Relaxed point defects in NbKN2 (P3121)

Each is one defect in a periodic cell, named by the atoms that it adds and removes. Nearby atoms may have rearranged, and its site needn't be the most stable one. Unless it was free, the lattice is the bulk crystal's, which may come from another functional.

One interstitial He atom (HeK12N24Nb12), relaxed in r2SCAN with the lattice free:
49
Lattice="6.0888 0.0182 6.8664 6.0629 0.003 -6.8433 -18.2092 10.471 -0.0229" pbc="T T T"
N -1.197 3.822 -3.583
N -10.265 9.034 -3.629
K 1.993 3.385 -3.45
K -7.055 8.681 -3.45
N 3.937 0.876 -3.301
N -5.103 6.08 -3.273
Nb -1.378 2.377 -2.3
Nb 4.706 2.387 -2.302
Nb -10.448 7.599 -2.333
Nb -4.359 7.612 -2.288
N 6.398 2.237 -1.313
N 0.327 2.287 -1.31
N -8.749 7.516 -1.335
N -2.668 7.51 -1.288
K -6.987 5.22 -1.166
K -9.989 10.445 -1.177
K -16.073 10.456 -1.183
K -0.876 5.231 -1.148
N -2.731 2.903 -1.016
N 3.369 2.944 -1.007
N -11.782 8.164 -1.041
N -5.706 8.171 -1.004
Nb -4.438 2.789 -0.039
Nb 1.673 2.837 -0.018
Nb -13.47 8.075 -0.032
Nb -7.416 8.073 -0.032
N -5.23 4.307 0.941
N -14.235 9.604 0.939
N -8.171 9.601 0.949
N 0.941 4.366 0.976
K -1.026 1.81 1.121
K 5.022 1.85 1.137
He -2.653 4.644 1.113
K -10.118 7.053 1.106
K -4.049 7.059 1.122
N 1.865 1.404 1.281
N 7.914 1.392 1.295
N -7.241 6.65 1.277
N -1.084 6.706 1.317
Nb -15.391 10.461 2.241
Nb -6.312 5.224 2.261
Nb -0.174 5.254 2.295
Nb -9.323 10.465 2.253
N -1.13 3.831 3.269
N -10.237 9.038 3.252
K 2.013 3.383 3.413
K -7.067 8.665 3.401
N -5.122 6.092 3.542
N 3.961 0.873 3.565
